Relaxed structures: Li2Ag2TiS4

In Li2Ag2TiS4, one Ti atom in 4 was replaced by V, Zr or Sb. All runs used one cell of 36 atoms, in which the atoms and the lattice relaxed.

Li2Ag2TiS4 (I-42m), relaxed in HSE06:
{"group": "I-42m", "cell": {"a": 5.955, "c": 10.848}, "sites": [["Ag", "4c", 0, 0.5, 0], ["Li", "4e", 0, 0, 0.2861], ["S", "8i", 0.2135, 0.2135, 0.8708], ["Ti", "2a", 0, 0, 0]]}

Li2Ag2TiS4 (I-42m), relaxed in PBEsol:
{"group": "I-42m", "cell": {"a": 5.843, "c": 10.666}, "sites": [["Ag", "4c", 0, 0.5, 0], ["Li", "4e", 0, 0, 0.2896], ["S", "8i", 0.2183, 0.2183, 0.8692], ["Ti", "2a", 0, 0, 0]]}

Li2Ag2TiS4 (I-42m), relaxed in r2SCAN+D3(BJ)-ATM:
{"group": "I-42m", "cell": {"a": 5.911, "c": 10.546}, "sites": [["Ag", "4c", 0, 0.5, 0], ["Li", "4e", 0, 0, 0.2932], ["S", "8i", 0.2162, 0.2162, 0.8671], ["Ti", "2a", 0, 0, 0]]}

V substituting for Ti in Li2Ag2TiS4 (I-42m), 1 in 4, spin-polarized, relaxed in HSE06:
{"group": "I-4m2", "cell": {"a": 8.424, "c": 21.564}, "sites": [["Ag", "8g", 0.2499, 0.2499, 0.5], ["Ag", "8h", 0.2499, 0.2501, 0.75], ["Li", "4e", 0, 0, 0.1427], ["Li", "4e", 0, 0, 0.3563], ["Li", "4f", 0, 0.5, 0.1064], ["Li", "4f", 0, 0.5, 0.6053], ["S", "8i", 0, 0.2105, 0.9363], ["S", "8i", 0, 0.2135, 0.4351], ["S", "8i", 0, 0.2865, 0.1851], ["S", "8i", 0, 0.287, 0.6848], ["Ti", "2b", 0, 0, 0.5], ["Ti", "2c", 0, 0.5, 0.25], ["Ti", "2d", 0, 0.5, 0.75], ["V", "2a", 0, 0, 0]]}

V substituting for Ti in Li2Ag2TiS4 (I-42m), 1 in 4, spin-polarized, relaxed in PBEsol:
{"group": "I-4m2", "cell": {"a": 8.261, "c": 21.196}, "sites": [["Ag", "8g", 0.2497, 0.2497, 0], ["Ag", "8h", 0.2498, 0.2502, 0.75], ["Li", "4e", 0, 0, 0.1444], ["Li", "4e", 0, 0, 0.3544], ["Li", "4f", 0, 0.5, 0.1048], ["Li", "4f", 0, 0.5, 0.6031], ["S", "8i", 0, 0.2146, 0.9353], ["S", "8i", 0, 0.2185, 0.4343], ["S", "8i", 0, 0.2815, 0.1843], ["S", "8i", 0, 0.2822, 0.6839], ["Ti", "2b", 0, 0, 0.5], ["Ti", "2c", 0, 0.5, 0.25], ["Ti", "2d", 0, 0.5, 0.75], ["V", "2a", 0, 0, 0]]}

V substituting for Ti in Li2Ag2TiS4 (I-42m), 1 in 4, spin-polarized, relaxed in r2SCAN:
{"group": "I-4m2", "cell": {"a": 8.394, "c": 21.4}, "sites": [["Ag", "8g", 0.25, 0.25, 0], ["Ag", "8h", 0.2498, 0.2502, 0.75], ["Li", "4e", 0, 0, 0.144], ["Li", "4e", 0, 0, 0.3546], ["Li", "4f", 0, 0.5, 0.1049], ["Li", "4f", 0, 0.5, 0.6035], ["S", "8i", 0, 0.2129, 0.9356], ["S", "8i", 0, 0.2158, 0.4345], ["S", "8i", 0, 0.2842, 0.1845], ["S", "8i", 0, 0.2848, 0.6842], ["Ti", "2b", 0, 0, 0.5], ["Ti", "2c", 0, 0.5, 0.25], ["Ti", "2d", 0, 0.5, 0.75], ["V", "2a", 0, 0, 0]]}

V substituting for Ti in Li2Ag2TiS4 (I-42m), 1 in 4, spin-polarized, relaxed in r2SCAN+D3(BJ)-ATM:
{"group": "I-4m2", "cell": {"a": 8.361, "c": 20.944}, "sites": [["Ag", "8g", 0.25, 0.25, 0.5], ["Ag", "8h", 0.2498, 0.2502, 0.75], ["Li", "4e", 0, 0, 0.146], ["Li", "4e", 0, 0, 0.3525], ["Li", "4f", 0, 0.5, 0.1028], ["Li", "4f", 0, 0.5, 0.6013], ["S", "8i", 0, 0.2134, 0.9344], ["S", "8i", 0, 0.2162, 0.4332], ["S", "8i", 0, 0.2837, 0.1833], ["S", "8i", 0, 0.2844, 0.6829], ["Ti", "2b", 0, 0, 0.5], ["Ti", "2c", 0, 0.5, 0.25], ["Ti", "2d", 0, 0.5, 0.75], ["V", "2a", 0, 0, 0]]}

Zr substituting for Ti in Li2Ag2TiS4 (I-42m), 1 in 4, relaxed in HSE06:
{"group": "I-4m2", "cell": {"a": 8.461, "c": 21.837}, "sites": [["Ag", "8g", 0.2481, 0.2481, 0.5], ["Ag", "8h", 0.2498, 0.2502, 0.25], ["Li", "4e", 0, 0, 0.1454], ["Li", "4e", 0, 0, 0.3574], ["Li", "4f", 0, 0.5, 0.1075], ["Li", "4f", 0, 0.5, 0.6092], ["S", "8i", 0, 0.2123, 0.4355], ["S", "8i", 0, 0.2256, 0.9331], ["S", "8i", 0, 0.286, 0.6865], ["S", "8i", 0, 0.2873, 0.1858], ["Ti", "2b", 0, 0, 0.5], ["Ti", "2c", 0, 0.5, 0.25], ["Ti", "2d", 0, 0.5, 0.75], ["Zr", "2a", 0, 0, 0]]}

Zr substituting for Ti in Li2Ag2TiS4 (I-42m), 1 in 4, relaxed in PBEsol:
{"group": "I-4m2", "cell": {"a": 8.306, "c": 21.476}, "sites": [["Ag", "8g", 0.2476, 0.2476, 0.5], ["Ag", "8h", 0.2497, 0.2503, 0.25], ["Li", "4e", 0, 0, 0.147], ["Li", "4e", 0, 0, 0.3557], ["Li", "4f", 0, 0.5, 0.1055], ["Li", "4f", 0, 0.5, 0.6084], ["S", "8i", 0, 0.2171, 0.4347], ["S", "8i", 0, 0.2301, 0.9326], ["S", "8i", 0, 0.2811, 0.6858], ["S", "8i", 0, 0.2825, 0.1851], ["Ti", "2b", 0, 0, 0.5], ["Ti", "2c", 0, 0.5, 0.25], ["Ti", "2d", 0, 0.5, 0.75], ["Zr", "2a", 0, 0, 0]]}

Zr substituting for Ti in Li2Ag2TiS4 (I-42m), 1 in 4, relaxed in r2SCAN:
{"group": "I-4m2", "cell": {"a": 8.434, "c": 21.681}, "sites": [["Ag", "8g", 0.2479, 0.2479, 0.5], ["Ag", "8h", 0.2497, 0.2503, 0.25], ["Li", "4e", 0, 0, 0.1471], ["Li", "4e", 0, 0, 0.3558], ["Li", "4f", 0, 0.5, 0.1057], ["Li", "4f", 0, 0.5, 0.6081], ["S", "8i", 0, 0.2145, 0.4349], ["S", "8i", 0, 0.2273, 0.9326], ["S", "8i", 0, 0.2837, 0.686], ["S", "8i", 0, 0.2852, 0.1852], ["Ti", "2b", 0, 0, 0.5], ["Ti", "2c", 0, 0.5, 0.25], ["Ti", "2d", 0, 0.5, 0.75], ["Zr", "2a", 0, 0, 0]]}

Zr substituting for Ti in Li2Ag2TiS4 (I-42m), 1 in 4, relaxed in r2SCAN+D3(BJ)-ATM:
{"group": "I-4m2", "cell": {"a": 8.401, "c": 21.231}, "sites": [["Ag", "8g", 0.2479, 0.2479, 0.5], ["Ag", "8h", 0.2496, 0.2504, 0.25], ["Li", "4e", 0, 0, 0.1491], ["Li", "4e", 0, 0, 0.3538], ["Li", "4f", 0, 0.5, 0.1036], ["Li", "4f", 0, 0.5, 0.6064], ["S", "8i", 0, 0.215, 0.4337], ["S", "8i", 0, 0.2277, 0.9313], ["S", "8i", 0, 0.2831, 0.6848], ["S", "8i", 0, 0.2847, 0.184], ["Ti", "2b", 0, 0, 0.5], ["Ti", "2c", 0, 0.5, 0.25], ["Ti", "2d", 0, 0.5, 0.75], ["Zr", "2a", 0, 0, 0]]}

Sb substituting for Ti in Li2Ag2TiS4 (I-42m), 1 in 4, spin-polarized, relaxed in HSE06:
{"group": "I-4m2", "cell": {"a": 8.489, "c": 21.894}, "sites": [["Ag", "8g", 0.2467, 0.2467, 0.5], ["Ag", "8h", 0.2498, 0.2502, 0.25], ["Li", "4e", 0, 0, 0.1469], ["Li", "4e", 0, 0, 0.3577], ["Li", "4f", 0, 0.5, 0.1083], ["Li", "4f", 0, 0.5, 0.6102], ["S", "8i", 0, 0.2122, 0.4356], ["S", "8i", 0, 0.226, 0.9285], ["S", "8i", 0, 0.2865, 0.6867], ["S", "8i", 0, 0.2878, 0.1862], ["Sb", "2a", 0, 0, 0], ["Ti", "2b", 0, 0, 0.5], ["Ti", "2c", 0, 0.5, 0.25], ["Ti", "2d", 0, 0.5, 0.75]]}

Sb substituting for Ti in Li2Ag2TiS4 (I-42m), 1 in 4, spin-polarized, relaxed in PBEsol:
{"group": "I-4m2", "cell": {"a": 8.316, "c": 21.545}, "sites": [["Ag", "8g", 0.2482, 0.2482, 0.5], ["Ag", "8h", 0.2497, 0.2503, 0.25], ["Li", "4e", 0, 0, 0.1494], ["Li", "4e", 0, 0, 0.3564], ["Li", "4f", 0, 0.5, 0.1061], ["Li", "4f", 0, 0.5, 0.6092], ["S", "8i", 0, 0.2181, 0.4353], ["S", "8i", 0, 0.2303, 0.9265], ["S", "8i", 0, 0.2812, 0.686], ["S", "8i", 0, 0.2829, 0.1854], ["Sb", "2a", 0, 0, 0], ["Ti", "2b", 0, 0, 0.5], ["Ti", "2c", 0, 0.5, 0.25], ["Ti", "2d", 0, 0.5, 0.75]]}

Sb substituting for Ti in Li2Ag2TiS4 (I-42m), 1 in 4, spin-polarized, relaxed in r2SCAN:
{"group": "I-4m2", "cell": {"a": 8.455, "c": 21.72}, "sites": [["Ag", "8g", 0.2473, 0.2473, 0.5], ["Ag", "8h", 0.2497, 0.2503, 0.25], ["Li", "4e", 0, 0, 0.149], ["Li", "4e", 0, 0, 0.356], ["Li", "4f", 0, 0.5, 0.1063], ["Li", "4f", 0, 0.5, 0.6087], ["S", "8i", 0, 0.2149, 0.4351], ["S", "8i", 0, 0.2274, 0.9272], ["S", "8i", 0, 0.2841, 0.6861], ["S", "8i", 0, 0.2856, 0.1855], ["Sb", "2a", 0, 0, 0], ["Ti", "2b", 0, 0, 0.5], ["Ti", "2c", 0, 0.5, 0.25], ["Ti", "2d", 0, 0.5, 0.75]]}

Sb substituting for Ti in Li2Ag2TiS4 (I-42m), 1 in 4, spin-polarized, relaxed in r2SCAN+D3(BJ)-ATM:
{"group": "I-4m2", "cell": {"a": 8.419, "c": 21.243}, "sites": [["Ag", "8g", 0.2478, 0.2478, 0.5], ["Ag", "8h", 0.2497, 0.2503, 0.25], ["Li", "4e", 0, 0, 0.1512], ["Li", "4e", 0, 0, 0.354], ["Li", "4f", 0, 0.5, 0.1042], ["Li", "4f", 0, 0.5, 0.6064], ["S", "8i", 0, 0.2155, 0.4339], ["S", "8i", 0, 0.2276, 0.9255], ["S", "8i", 0, 0.2834, 0.6848], ["S", "8i", 0, 0.2852, 0.1842], ["Sb", "2a", 0, 0, 0], ["Ti", "2b", 0, 0, 0.5], ["Ti", "2c", 0, 0.5, 0.25], ["Ti", "2d", 0, 0.5, 0.75]]}
